Relaxed point defects in In7Te10 (R32)

Each is one defect in a periodic cell, named by the atoms that it adds and removes. Nearby atoms may have rearranged, and its site needn't be the most stable one. Unless it was free, the lattice is the bulk crystal's, which may come from another functional.

One interstitial H atom (HIn28Te40, charge -1), loosely relaxed in r2SCAN+rVV10:
69
Lattice="-7.4991 -12.9888 0 -14.9981 0 0 0 -8.6592 -12.6777" pbc="T T T"
Te -3.153 -13.843 -12.461
Te -11.959 -19.933 -11.481
In -14.792 -19.829 -11.51
In -12.908 -15.863 -11.459
Te -18.796 -18.568 -11.397
Te -14.224 -13.356 -11.428
In -17.249 -16.17 -11.29
In -15.015 -8.759 -11.279
In -6.376 -17.434 -11.192
In -11.816 -11.821 -11.123
In -4.369 -9.804 -11.144
H -8.646 -15.57 -10.716
Te -8.319 -19.256 -10.24
Te -16.832 -10.671 -10.22
Te -12.409 -9.189 -10.243
Te -7.236 -15.259 -9.786
Te -6.292 -10.926 -9.539
Te -9.943 -12.74 -9.353
Te -12.278 -16.754 -8.829
Te -8.246 -6.868 -8.829
Te -16.597 -15.393 -8.693
In -19.556 -15.517 -7.917
In -11.803 -14.136 -7.896
In -6.292 -8.7 -7.925
In -14.875 -17.361 -7.758
Te -14.179 -12.552 -7.617
In -12.831 -10.045 -7.565
Te -3.766 -7.37 -7.583
In -14.743 -6.097 -7.586
Te -11.971 -5.833 -7.628
In -17.255 -9.782 -7.546
Te -7.463 -13.052 -6.373
Te -18.001 -12.145 -6.354
Te -10.483 -9.458 -6.265
Te -14.971 -8.648 -6.319
Te -1.459 -4.409 -6.242
In -9.749 -11.874 -5.16
In -7.239 -15.596 -5.062
Te -11.268 -14.291 -5.092
In -5.388 -11.579 -5.114
Te -6.734 -9.073 -5.127
In -7.422 -4.394 -4.983
In -11.857 -5.414 -4.859
Te -19.442 -15.592 -4.831
In -13.782 -12.952 -4.824
In -4.322 -7.551 -4.787
Te -15.742 -14.813 -4.015
Te -9.29 -6.259 -3.917
Te -4.862 -4.942 -3.847
Te -13.768 -10.754 -3.178
Te -17.389 -8.69 -3.192
Te -13.7 -6.581 -3.152
Te -9.257 -11.072 -2.452
Te -19.936 -12.389 -2.425
Te -0.834 -2.584 -2.422
In -11.822 -11.868 -1.596
In -13.788 -4.344 -1.56
In -19.289 -9.78 -1.537
In -7.512 -13.057 -1.378
Te -6.736 -8.315 -1.332
In -9.814 -5.399 -1.276
In -7.33 -1.742 -1.339
Te -4.48 -1.716 -1.262
In -5.435 -5.8 -1.181
Te -11.284 -2.976 -1.215
Te -16.484 -12.928 -0.08
Te -10.547 -7.771 -0.083
Te -15.023 -8.606 -0.04
Te -7.535 -4.239 -0.049

One interstitial H atom (HIn28Te40, atomic moments summing to 0.6 μB), relaxed in r2SCAN+rVV10:
69
Lattice="-7.4991 -12.9888 0 -14.9981 0 0 0 -8.6592 -12.6777" pbc="T T T"
Te -3.296 -13.831 -12.381
Te -12 -19.917 -11.497
In -14.835 -19.832 -11.54
In -12.944 -15.856 -11.49
Te -18.856 -18.62 -11.448
In -17.316 -16.234 -11.448
Te -14.276 -13.358 -11.449
In -6.431 -17.379 -11.32
In -15.023 -8.69 -11.343
In -11.837 -11.855 -11.164
In -4.385 -9.774 -11.171
Te -8.338 -19.155 -10.258
Te -16.833 -10.6 -10.257
Te -12.444 -9.226 -10.269
Te -6.251 -15.087 -9.676
Te -6.31 -10.873 -9.56
Te -9.944 -12.922 -9.475
Te -8.3 -6.848 -8.865
Te -12.412 -16.73 -8.836
Te -16.706 -15.359 -8.812
H -7.399 -15.815 -8.65
In -11.848 -14.115 -7.909
In -6.322 -8.652 -7.947
In -14.976 -17.352 -7.752
In -19.266 -16.057 -7.743
Te -11.937 -5.997 -7.651
Te -14.238 -12.562 -7.628
In -12.895 -10.059 -7.59
In -17.311 -9.748 -7.589
Te -3.788 -7.327 -7.628
In -14.755 -6.139 -7.608
Te -8.896 -17.149 -6.605
Te -7.491 -12.99 -6.416
Te -17.998 -12.107 -6.356
Te -10.522 -9.463 -6.341
Te -15.019 -8.636 -6.323
In -9.804 -11.857 -5.188
In -5.409 -11.528 -5.169
In -7.263 -15.509 -5.1
Te -11.293 -14.278 -5.106
Te -6.766 -9.031 -5.144
In -7.481 -4.357 -4.974
Te -19.45 -15.59 -4.864
In -13.83 -12.968 -4.827
In -4.353 -7.528 -4.832
In -11.858 -5.463 -4.834
Te -15.784 -14.816 -3.947
Te -9.303 -6.28 -3.905
Te -4.873 -4.898 -3.92
Te -13.817 -10.759 -3.203
Te -17.449 -8.625 -3.177
Te -13.822 -6.533 -3.232
Te -19.969 -12.414 -2.502
Te -9.311 -11.054 -2.491
Te -0.859 -2.568 -2.494
In -11.871 -11.857 -1.612
In -19.35 -9.805 -1.59
In -13.834 -4.335 -1.581
In -7.55 -13.025 -1.443
Te -6.783 -8.284 -1.439
In -5.468 -5.77 -1.288
In -9.857 -5.415 -1.261
Te -11.327 -2.991 -1.294
In -7.344 -1.786 -1.263
Te -4.504 -1.717 -1.284
Te -16.53 -12.973 -0.054
Te -15.046 -8.619 -0.103
Te -10.541 -7.768 -0.024
Te -7.566 -4.323 -0.014

One interstitial H atom (HIn56Te80, charge +1), relaxed in r2SCAN+rVV10:
137
Lattice="0 17.3184 6.3388 14.9981 -8.6592 6.3388 14.9981 8.6592 -6.3388" pbc="T T T"
In 14.986 8.65 -4.951
Te 13.218 6.702 -3.868
Te 17.561 8.073 -3.882
Te 14.208 11.169 -3.875
In 18.155 3.185 -1.559
In 8.684 8.68 -1.568
In 18.159 14.117 -1.558
Te 15.753 4.717 -1.237
In 17.095 7.216 -1.206
In 12.705 7.572 -1.212
Te 11.216 9.987 -1.236
In 15.203 11.19 -1.209
Te 18.041 11.272 -1.234
Te 22.502 4.333 -0.054
Te 7.486 4.356 -0.078
Te 15.007 17.307 -0.067
Te 21.017 0.003 0.008
Te 11.992 5.212 -0.001
Te 19.515 7.776 -0.034
Te 13.521 12.989 0
Te 19.494 18.192 0.013
Te 11.972 20.77 0.029
Te 15.002 8.658 0.053
Te 6.323 -0.272 0.394
Te 10.636 1.719 1.244
Te 25.541 1.711 1.231
In 22.705 1.798 1.212
Te 3.719 2.996 1.221
Te 18.722 3.003 1.234
In 5.17 5.426 1.214
In 20.204 5.422 1.203
In 9.602 5.806 1.199
In 24.581 5.768 1.231
Te 8.233 8.283 1.229
Te 23.246 8.275 1.239
Te 18.049 14.696 1.232
In 15.214 14.777 1.206
Te 11.214 15.996 1.246
In 12.72 18.402 1.194
In 17.089 18.753 1.208
Te 15.726 21.242 1.227
In 7.827 1.958 1.292
In 15 -0.008 1.384
In 7.476 12.992 1.385
In 22.486 12.986 1.416
In 8.706 17.332 1.547
In 10.717 -1.131 1.56
In 25.665 -1.138 1.565
In 1.187 4.313 1.564
In 16.196 4.322 1.559
In 10.648 9.806 1.555
In 25.653 9.81 1.575
In 18.16 11.847 1.562
In 18.121 22.763 1.57
H 7.226 -1.125 1.714
Te 13.231 -1.952 2.5
Te 17.569 -0.571 2.466
Te 14.223 2.507 2.467
Te 5.717 11.044 2.468
Te 20.715 11.032 2.469
Te 10.056 12.425 2.459
Te 25.072 12.427 2.464
Te 6.694 15.54 2.462
Te 21.706 15.506 2.476
Te 8.679 -2.175 3.137
Te 20.059 21.623 3.146
Te 20.052 -4.327 3.168
Te 23.699 -2.201 3.159
Te 1.238 6.548 3.155
Te 16.22 6.55 3.161
Te 27.565 8.649 3.164
Te 12.555 8.669 3.17
Te 1.231 10.764 3.174
Te 16.22 10.759 3.17
Te 23.713 19.528 3.174
Te 8.623 19.468 3.271
Te 6.707 1.837 3.883
Te 21.706 1.833 3.876
Te 10.058 4.898 3.858
Te 25.068 4.906 3.891
Te 5.71 6.279 3.868
Te 20.708 6.3 3.865
Te 14.215 14.792 3.867
Te 17.566 17.888 3.876
Te 13.225 19.263 3.861
In 18.12 -5.442 4.767
In 8.694 0.047 4.806
In 18.16 5.468 4.774
In 10.657 7.51 4.776
In 25.656 7.523 4.784
In 1.18 12.992 4.773
In 16.19 12.983 4.776
In 10.684 18.457 4.775
In 25.665 18.451 4.776
In 22.479 4.359 4.944
In 14.993 17.304 4.946
In 7.496 4.37 4.979
In 7.831 15.384 5.006
Te 15.723 -3.93 5.11
In 17.089 -1.442 5.131
Te 11.218 1.336 5.113
In 15.217 2.542 5.13
Te 18.052 2.616 5.104
Te 8.241 9.024 5.104
Te 23.247 9.052 5.1
In 9.62 11.497 5.114
In 24.587 11.556 5.127
In 5.182 11.887 5.128
In 20.207 11.898 5.133
Te 3.714 14.307 5.116
Te 18.712 14.307 5.101
In 22.702 15.523 5.142
Te 10.638 15.592 5.107
Te 25.537 15.604 5.109
In 12.718 -1.072 5.166
Te 11.928 -3.458 6.262
Te 19.501 -0.879 6.318
Te 13.523 4.335 6.333
Te 15.008 8.661 6.285
Te 19.497 9.538 6.341
Te 11.996 12.103 6.341
Te 15.014 0.014 6.411
Te 7.515 12.949 6.379
Te 22.5 12.987 6.402
In 15.208 6.129 7.546
In 12.71 9.742 7.549
Te 18.045 6.041 7.569
Te 11.22 7.326 7.57
In 17.101 10.099 7.553
Te 15.752 12.597 7.573
In 18.161 3.195 7.897
In 8.694 8.645 7.904
In 18.15 14.136 7.892
Te 14.205 6.142 10.207
Te 17.577 9.243 10.229
Te 13.225 10.598 10.214
In 14.996 8.65 11.292

One interstitial Na atom (In28NaTe40, charge -1), relaxed in r2SCAN+rVV10:
69
Lattice="-7.4991 -12.9888 0 -14.9981 0 0 0 -8.6592 -12.6777" pbc="T T T"
Te -7.362 -13.082 -12.662
Te -10.312 -16.442 -12.571
In -14.792 -19.878 -11.558
Te -11.948 -20.008 -11.466
Te -18.558 -18.761 -11.521
In -17.268 -16.301 -11.52
In -12.788 -15.933 -11.439
Te -14.189 -13.443 -11.449
Na -6.277 -17.45 -11.268
In -15.059 -8.743 -11.239
In -11.848 -11.849 -11.142
In -4.304 -9.864 -11.13
Te -8.385 -19.278 -10.162
Te -16.788 -10.753 -10.191
Te -12.427 -9.251 -10.233
Te -6.111 -15.001 -9.559
Te -6.263 -10.966 -9.562
In -9.018 -16.077 -9.374
Te -9.943 -12.864 -9.412
Te -8.249 -6.905 -8.885
Te -16.778 -15.414 -8.842
Te -12.356 -16.762 -8.733
In -19.342 -16.243 -7.95
In -6.299 -8.737 -7.965
In -15.016 -17.37 -7.793
In -11.857 -14.117 -7.847
Te -14.247 -12.621 -7.57
In -12.87 -10.122 -7.552
Te -3.772 -7.423 -7.606
In -14.752 -6.258 -7.622
Te -11.914 -6.108 -7.601
In -17.276 -9.822 -7.54
Te -7.492 -13.011 -6.392
Te -17.983 -12.183 -6.319
Te -10.487 -9.532 -6.312
Te -14.977 -8.732 -6.261
Te -1.363 -4.451 -6.244
Te -6.765 -9.104 -5.192
Te -19.384 -15.663 -5.131
In -7.204 -15.535 -5.142
Te -11.242 -14.295 -5.073
In -9.734 -11.877 -5.079
In -5.38 -11.58 -5.117
In -7.466 -4.424 -5.013
In -13.807 -13.039 -4.765
In -4.358 -7.594 -4.81
In -11.807 -5.522 -4.816
Te -4.856 -4.93 -4.002
Te -15.729 -14.904 -3.891
Te -9.259 -6.341 -3.888
Te -17.401 -8.77 -3.279
Te -13.746 -10.823 -3.158
Te -13.68 -6.647 -3.149
Te -19.915 -12.458 -2.457
Te -0.711 -2.58 -2.485
Te -9.241 -11.07 -2.401
In -11.795 -11.935 -1.567
In -13.739 -4.401 -1.577
In -19.273 -9.822 -1.544
Te -6.64 -8.306 -1.542
In -7.465 -13.05 -1.345
In -5.291 -5.893 -1.324
Te -4.377 -1.79 -1.255
In -9.665 -5.457 -1.229
Te -11.207 -3.073 -1.235
In -7.22 -1.883 -1.214
Te -17.87 -5.29 -0.151
Te -16.43 -13.027 -0.134
Te -14.863 -8.648 -0.067

One interstitial Na atom (In28NaTe40, atomic moments summing to 0.5 μB), relaxed in r2SCAN+rVV10:
69
Lattice="-7.4991 -12.9888 0 -14.9981 0 0 0 -8.6592 -12.6777" pbc="T T T"
Te -8.993 -8.673 -12.673
Te -7.475 -12.995 -12.644
Te -10.431 -16.336 -12.496
In -14.792 -19.844 -11.505
Te -18.681 -18.64 -11.485
In -17.259 -16.174 -11.475
Te -11.959 -19.942 -11.439
In -12.944 -15.832 -11.447
Te -14.246 -13.324 -11.424
In -15.002 -8.747 -11.347
In -6.208 -17.381 -11.243
In -11.772 -11.839 -11.209
In -4.365 -9.813 -11.143
Te -8.217 -19.152 -10.295
Te -12.413 -9.209 -10.273
Te -16.807 -10.628 -10.224
Te -6.084 -15.046 -9.785
Na -9.143 -15.824 -9.532
Te -6.297 -10.912 -9.528
Te -9.979 -12.783 -9.285
Te -12.478 -16.684 -8.764
Te -16.77 -15.341 -8.802
Te -8.292 -6.865 -8.841
In -19.359 -16.131 -7.87
In -6.322 -8.686 -7.916
In -11.931 -14.06 -7.813
In -15.078 -17.345 -7.715
Te -14.298 -12.526 -7.584
In -12.887 -10.051 -7.598
In -17.296 -9.757 -7.559
Te -3.791 -7.348 -7.629
In -14.745 -6.149 -7.613
Te -11.922 -6.027 -7.644
Te -8.925 -17.205 -6.565
Te -7.525 -12.959 -6.417
Te -18.004 -12.126 -6.357
Te -10.544 -9.453 -6.286
Te -15.005 -8.631 -6.309
In -7.282 -15.481 -5.151
In -9.815 -11.844 -5.127
In -5.403 -11.554 -5.14
Te -6.752 -9.049 -5.107
Te -19.457 -15.605 -5.03
Te -11.336 -14.249 -5.022
In -7.526 -4.361 -4.939
In -13.887 -12.947 -4.775
In -4.347 -7.52 -4.827
In -11.853 -5.478 -4.821
Te -15.822 -14.821 -3.9
Te -9.304 -6.322 -3.876
Te -4.913 -4.894 -3.942
Te -17.399 -8.674 -3.262
Te -13.788 -6.556 -3.189
Te -13.833 -10.766 -3.116
Te -19.933 -12.442 -2.473
Te -0.818 -2.546 -2.52
Te -9.291 -11.011 -2.443
In -11.844 -11.857 -1.562
In -19.26 -9.828 -1.614
In -13.812 -4.332 -1.571
In -7.53 -13.011 -1.445
Te -6.671 -8.288 -1.352
Te -11.273 -3.006 -1.374
In -5.36 -5.76 -1.253
Te -4.461 -1.718 -1.27
In -9.766 -5.395 -1.245
In -7.306 -1.792 -1.238
Te -14.965 -8.636 -0.075
Te -17.912 -5.192 -0.118

One interstitial Na atom (In56NaTe80, charge +1), relaxed in r2SCAN+rVV10:
137
Lattice="0 17.3184 6.3388 14.9981 -8.6592 6.3388 14.9981 8.6592 -6.3388" pbc="T T T"
In 14.995 8.644 -4.912
Te 13.212 6.696 -3.862
Te 17.578 8.093 -3.873
Te 14.197 11.159 -3.851
Te 20.056 4.333 -3.17
Te 8.72 6.436 -3.168
Te 16.22 15.225 -3.148
In 18.155 3.188 -1.556
In 8.686 8.66 -1.558
In 18.158 14.126 -1.544
Te 15.75 4.713 -1.24
In 17.092 7.212 -1.208
In 12.697 7.561 -1.2
Te 11.212 9.98 -1.236
In 15.211 11.18 -1.193
Te 18.047 11.277 -1.228
Te 22.493 4.32 -0.058
Te 15.042 17.315 -0.062
Te 7.488 4.346 -0.043
Te 11.985 5.202 0.008
Te 4.473 7.788 0.031
Te 19.491 7.775 -0.002
Te 13.536 12.981 0.02
Te 19.51 18.208 0.02
Te 14.998 8.651 0.059
Te 10.551 1.717 1.231
Te 25.54 1.707 1.238
In 7.718 1.825 1.218
In 22.703 1.785 1.203
Te 18.709 3.003 1.239
In 5.183 5.426 1.232
In 20.199 5.417 1.208
In 9.596 5.784 1.218
In 24.577 5.769 1.194
Te 8.246 8.275 1.239
Te 23.244 8.273 1.229
In 15.228 14.784 1.208
Te 11.307 15.946 1.188
In 12.744 18.403 1.183
In 17.11 18.769 1.222
Te 15.749 21.26 1.239
Te 3.683 3.015 1.251
In 7.511 12.901 1.348
Te 18.061 14.689 1.256
In 14.996 0.007 1.39
In 22.485 12.945 1.39
In 25.656 9.797 1.545
In 8.814 17.241 1.507
In 10.667 -1.135 1.569
In 25.66 -1.14 1.558
In 1.151 4.338 1.601
In 16.186 4.326 1.555
In 10.663 9.791 1.56
In 18.16 11.842 1.566
In 18.147 22.791 1.562
Te 25.069 12.41 2.445
Te 6.797 15.474 2.447
Te 13.218 -1.935 2.473
Te 17.567 -0.58 2.474
Te 14.207 2.521 2.461
Te 5.707 11.03 2.481
Te 20.705 11.004 2.489
Te 10.073 12.408 2.47
Te 21.713 15.47 2.46
Te 8.841 19.54 3.045
Te 8.66 -2.19 3.115
Te 27.577 8.666 3.147
Te 16.228 6.546 3.169
Te 12.558 8.631 3.168
Te 16.274 10.732 3.225
Te 1.222 10.774 3.171
Na 5.763 18.638 3.17
Te 23.697 19.518 3.17
Te 20.006 -4.224 3.289
Te 6.683 1.784 3.851
Te 21.7 1.8 3.865
Te 10.043 4.89 3.878
Te 25.066 4.883 3.853
Te 5.715 6.271 3.891
Te 20.718 6.279 3.874
Te 14.216 14.808 3.869
Te 17.579 17.889 3.882
Te 13.212 19.251 3.863
In 25.681 7.494 4.738
In 18.029 -5.395 4.831
In 8.68 -0.003 4.774
In 18.165 5.458 4.778
In 10.644 7.506 4.779
In 1.189 12.993 4.783
In 16.185 12.999 4.77
In 10.676 18.426 4.792
In 25.647 18.454 4.779
In 7.469 4.3 4.947
In 22.489 4.321 4.913
In 15.006 17.321 4.951
Te 15.66 -3.885 5.149
In 12.691 -1.07 5.133
Te 11.193 1.337 5.083
In 15.205 2.551 5.121
Te 18.044 2.616 5.103
Te 8.24 9.038 5.102
Te 23.267 9.025 5.087
In 9.591 11.525 5.131
In 24.611 11.527 5.105
In 5.185 11.908 5.135
In 20.226 11.922 5.123
Te 3.71 14.328 5.101
Te 18.716 14.32 5.106
In 7.749 15.472 5.133
In 22.714 15.529 5.121
Te 10.577 15.589 5.106
Te 25.547 15.605 5.099
In 17.072 -1.413 5.154
Te 6.065 17.383 6.204
Te 11.978 -3.436 6.321
Te 13.522 4.347 6.329
Te 14.993 8.645 6.277
Te 11.988 12.097 6.336
Te 27.011 12.093 6.307
Te 21.018 17.306 6.335
Te 14.981 0.03 6.401
Te 7.496 12.977 6.405
Te 22.527 12.983 6.38
Te 19.527 9.61 6.475
In 15.226 6.113 7.55
In 12.685 9.736 7.544
In 17.029 10.116 7.543
Te 18.06 6.041 7.577
Te 11.207 7.321 7.573
Te 15.718 12.624 7.573
In 18.159 3.192 7.897
In 8.68 8.639 7.897
In 18.125 14.131 7.884
Te 14.204 6.131 10.204
Te 17.503 9.294 10.23
Te 13.208 10.597 10.206
In 14.92 8.633 11.331

One interstitial F atom (FIn28Te40, charge -1), relaxed in r2SCAN+rVV10:
69
Lattice="-7.4991 -12.9888 0 -14.9981 0 0 0 -8.6592 -12.6777" pbc="T T T"
Te -10.418 -16.424 -12.562
Te -7.371 -13.008 -12.596
F -4.719 -15.48 -11.664
In -17.465 -16.05 -11.599
In -14.813 -19.824 -11.503
In -12.901 -15.902 -11.485
Te -11.969 -19.911 -11.434
Te -18.717 -18.643 -11.44
Te -14.217 -13.375 -11.425
In -15.045 -8.699 -11.264
In -6.186 -17.189 -11.171
In -11.811 -11.87 -11.108
In -4.366 -9.764 -11.105
Te -8.231 -19.131 -10.291
Te -12.427 -9.244 -10.26
Te -16.833 -10.645 -10.201
Te -9.911 -12.983 -9.467
Te -6.31 -10.86 -9.502
Te -6.761 -15.431 -9.094
Te -16.942 -15.276 -8.892
Te -12.508 -16.725 -8.774
Te -8.3 -6.834 -8.83
In -19.414 -16.187 -7.89
In -11.835 -14.131 -7.877
In -6.319 -8.631 -7.892
In -15.145 -17.241 -7.793
Te -14.229 -12.584 -7.587
In -12.895 -10.066 -7.573
Te -3.778 -7.341 -7.579
Te -11.97 -6.067 -7.555
In -14.826 -6.033 -7.626
In -17.289 -9.759 -7.529
Te -10.485 -9.516 -6.363
Te -7.506 -12.963 -6.349
Te -18.016 -12.132 -6.343
Te -14.987 -8.62 -6.342
Te -1.515 -4.539 -6.036
In -7.317 -15.541 -5.177
Te -19.472 -15.63 -5.085
Te -11.285 -14.284 -5.07
In -9.805 -11.859 -5.094
In -5.387 -11.534 -5.091
Te -6.754 -9.045 -5.101
In -7.564 -4.325 -5.003
In -13.819 -12.971 -4.783
In -4.352 -7.475 -4.774
In -11.872 -5.494 -4.765
Te -15.785 -14.794 -3.872
Te -9.301 -6.279 -3.874
Te -5.015 -4.885 -3.921
Te -17.441 -8.758 -3.267
Te -13.8 -10.754 -3.164
Te -13.743 -6.598 -3.095
Te -0.721 -2.475 -2.479
Te -19.931 -12.417 -2.429
Te -9.297 -11.001 -2.427
In -13.777 -4.329 -1.554
In -11.852 -11.832 -1.548
In -19.316 -9.799 -1.544
In -7.511 -12.96 -1.361
Te -6.697 -8.241 -1.306
In -9.683 -5.455 -1.177
Te -11.211 -3.054 -1.211
In -7.262 -1.824 -1.215
Te -4.427 -1.688 -1.229
In -5.187 -5.794 -1.074
Te -17.512 -5.218 -0.634
Te -15.012 -8.64 -0.04
Te -8.962 -0.036 0

One interstitial F atom (FIn28Te40, charge +1), loosely relaxed in r2SCAN+rVV10:
69
Lattice="-7.4991 -12.9888 0 -14.9981 0 0 0 -8.6592 -12.6777" pbc="T T T"
F -7.637 -21.477 -12.675
Te -10.48 -16.436 -12.636
Te -7.499 -12.95 -12.625
Te -11.993 -19.907 -11.475
In -14.836 -19.816 -11.504
In -12.898 -15.88 -11.452
Te -18.776 -18.564 -11.413
In -17.281 -16.139 -11.436
Te -14.249 -13.37 -11.431
In -6.305 -17.265 -11.119
In -11.843 -11.87 -11.117
In -4.423 -9.754 -11.139
In -15.044 -8.636 -10.557
Te -8.357 -19.002 -10.17
Te -16.884 -10.672 -10.192
Te -12.353 -9.201 -10.232
Te -6.326 -15.07 -9.473
Te -9.918 -12.932 -9.47
Te -6.301 -10.892 -9.491
Te -12.439 -16.743 -8.782
Te -16.794 -15.327 -8.753
Te -8.305 -6.845 -8.83
In -19.357 -16.148 -7.888
In -11.824 -14.131 -7.896
In -6.34 -8.655 -7.897
In -15.029 -17.324 -7.735
Te -14.214 -12.562 -7.614
Te -3.791 -7.362 -7.585
Te -12.006 -6.012 -7.575
In -12.852 -10.078 -7.541
In -17.343 -9.793 -7.504
In -14.841 -6.044 -7.497
Te -10.458 -9.443 -6.392
Te -7.491 -12.961 -6.322
Te -17.956 -12.161 -6.296
Te -15.006 -8.643 -6.349
Te -1.598 -4.32 -6.303
In -7.354 -15.553 -5.151
In -9.837 -11.814 -5.191
Te -19.519 -15.598 -5.088
Te -11.291 -14.244 -5.086
In -5.343 -11.519 -5.124
Te -6.731 -9.045 -5.086
In -7.535 -4.34 -4.961
In -13.847 -12.962 -4.803
In -4.341 -7.48 -4.781
In -11.867 -5.461 -4.772
Te -15.815 -14.793 -3.92
Te -9.316 -6.272 -3.867
Te -4.942 -4.866 -3.904
Te -13.788 -10.727 -3.212
Te -17.417 -8.618 -3.18
Te -13.827 -6.543 -3.182
Te -9.355 -10.914 -2.52
Te -0.831 -2.579 -2.455
Te -19.82 -12.381 -2.44
In -7.514 -12.942 -2.109
In -11.88 -11.849 -1.585
In -19.315 -9.717 -1.533
In -13.773 -4.342 -1.545
In -7.34 -1.774 -1.251
Te -4.492 -1.696 -1.251
Te -6.73 -8.225 -1.243
In -5.392 -5.709 -1.22
In -9.775 -5.427 -1.196
Te -11.269 -3.007 -1.226
Te -15.014 -8.609 -0.055
Te -16.52 -12.955 -0.039
Te -2.986 -5.134 -0.014

One interstitial F atom (FIn28Te40, atomic moments summing to 0.6 μB), relaxed in r2SCAN+rVV10:
69
Lattice="-7.4991 -12.9888 0 -14.9981 0 0 0 -8.6592 -12.6777" pbc="T T T"
Te -10.395 -16.426 -12.551
Te -7.339 -13.022 -12.572
Te -8.944 -8.73 -12.633
F -4.67 -15.45 -11.751
In -17.451 -16.173 -11.639
In -14.782 -19.867 -11.473
Te -18.762 -18.695 -11.454
In -12.864 -15.895 -11.452
Te -11.942 -19.922 -11.421
Te -14.223 -13.394 -11.435
In -6.185 -17.143 -11.18
In -15.044 -8.673 -11.231
In -11.827 -11.858 -11.089
In -4.36 -9.766 -11.082
Te -8.225 -19.103 -10.273
Te -16.823 -10.648 -10.178
Te -12.433 -9.239 -10.234
Te -9.917 -12.972 -9.462
Te -6.281 -10.871 -9.454
Te -6.754 -15.38 -9.126
Te -16.993 -15.215 -9.001
Te -8.313 -6.802 -8.824
Te -12.516 -16.723 -8.743
In -19.427 -16.171 -7.906
In -11.833 -14.125 -7.866
In -6.335 -8.606 -7.898
In -15.191 -17.168 -7.841
Te -14.229 -12.58 -7.57
Te -3.781 -7.319 -7.587
In -14.814 -6.035 -7.612
Te -11.96 -6.043 -7.567
In -12.889 -10.066 -7.548
In -17.267 -9.719 -7.535
Te -7.515 -12.987 -6.357
Te -10.471 -9.503 -6.359
Te -14.971 -8.601 -6.318
Te -17.878 -11.937 -6.03
Te -1.505 -4.531 -6.03
Te -19.462 -15.609 -5.101
In -7.311 -15.548 -5.135
Te -11.277 -14.284 -5.065
In -9.813 -11.855 -5.101
In -5.439 -11.529 -5.115
Te -6.784 -9.027 -5.101
In -7.666 -4.253 -5.049
In -13.805 -12.966 -4.769
In -4.438 -7.412 -4.822
In -11.869 -5.475 -4.778
Te -5.102 -4.833 -3.974
Te -9.304 -6.251 -3.873
Te -15.797 -14.748 -3.833
Te -17.489 -8.571 -3.158
Te -13.77 -10.754 -3.146
Te -13.696 -6.609 -3.077
Te -19.946 -12.445 -2.455
Te -9.291 -11.03 -2.429
Te -0.704 -2.508 -2.427
In -11.835 -11.86 -1.534
In -19.394 -9.855 -1.538
In -13.718 -4.332 -1.544
In -7.516 -12.972 -1.327
Te -6.76 -8.289 -1.315
Te -17.47 -5.784 -1.183
In -5.286 -5.845 -1.168
In -9.677 -5.448 -1.162
Te -11.179 -3.036 -1.185
In -7.237 -1.834 -1.195
Te -4.402 -1.728 -1.199
Te -14.957 -8.68 -0.004

One interstitial Mg atom (In28MgTe40, charge +2), relaxed in r2SCAN+rVV10:
69
Lattice="-7.4991 -12.9888 0 -14.9981 0 0 0 -8.6592 -12.6777" pbc="T T T"
Te -7.387 -12.998 -12.639
Te -10.254 -16.263 -12.107
In -14.78 -19.884 -11.483
Te -18.654 -18.68 -11.509
In -17.22 -16.217 -11.515
Te -11.953 -19.964 -11.424
Te -14.256 -13.392 -11.418
In -14.999 -8.868 -11.371
In -6.192 -17.474 -11.294
In -12.94 -15.904 -11.329
In -11.86 -11.891 -11.087
In -4.366 -9.829 -11.115
Te -8.198 -19.237 -10.367
Te -16.829 -10.677 -10.185
Te -12.418 -9.271 -10.209
Te -6.138 -15.105 -9.809
Mg -8.976 -15.561 -9.511
Te -6.315 -10.92 -9.517
Te -9.996 -12.871 -9.218
Te -16.833 -15.377 -8.807
Te -8.328 -6.911 -8.841
Te -12.562 -16.712 -8.641
In -19.37 -16.231 -7.93
In -6.335 -8.694 -7.911
In -12.02 -14.094 -7.723
In -14.797 -6.173 -7.684
In -15.191 -17.408 -7.648
Te -3.813 -7.352 -7.616
Te -11.965 -6.068 -7.59
Te -14.35 -12.529 -7.516
In -12.943 -10.046 -7.503
In -17.338 -9.764 -7.543
Te -8.948 -17.018 -6.908
Te -7.552 -12.895 -6.372
Te -18.01 -12.126 -6.321
Te -10.516 -9.479 -6.344
Te -15.064 -8.586 -6.278
Te -19.517 -15.606 -5.169
In -7.347 -15.442 -5.207
In -9.855 -11.819 -5.063
In -5.399 -11.525 -5.116
Te -6.775 -9.041 -5.108
Te -11.344 -14.245 -4.981
In -7.58 -4.405 -4.87
In -4.36 -7.535 -4.819
In -11.884 -5.47 -4.78
In -13.923 -12.975 -4.711
Te -4.922 -4.898 -3.964
Te -15.851 -14.85 -3.846
Te -9.374 -6.357 -3.778
Te -17.402 -8.663 -3.238
Te -13.813 -6.576 -3.172
Te -13.814 -10.759 -3.112
Te -0.808 -2.616 -2.56
Te -19.932 -12.485 -2.479
Te -9.29 -11.021 -2.394
In -19.257 -9.873 -1.634
In -13.793 -4.359 -1.554
In -7.535 -13.067 -1.47
In -11.847 -11.878 -1.541
Te -6.654 -8.295 -1.358
In -5.307 -5.786 -1.289
Te -11.249 -3.059 -1.174
In -7.281 -1.786 -1.212
Te -4.444 -1.735 -1.235
In -9.696 -5.428 -1.132
Te -14.898 -8.668 -0.068
Te -17.923 -5.196 -0.053
Te -8.989 -0.015 -0.008
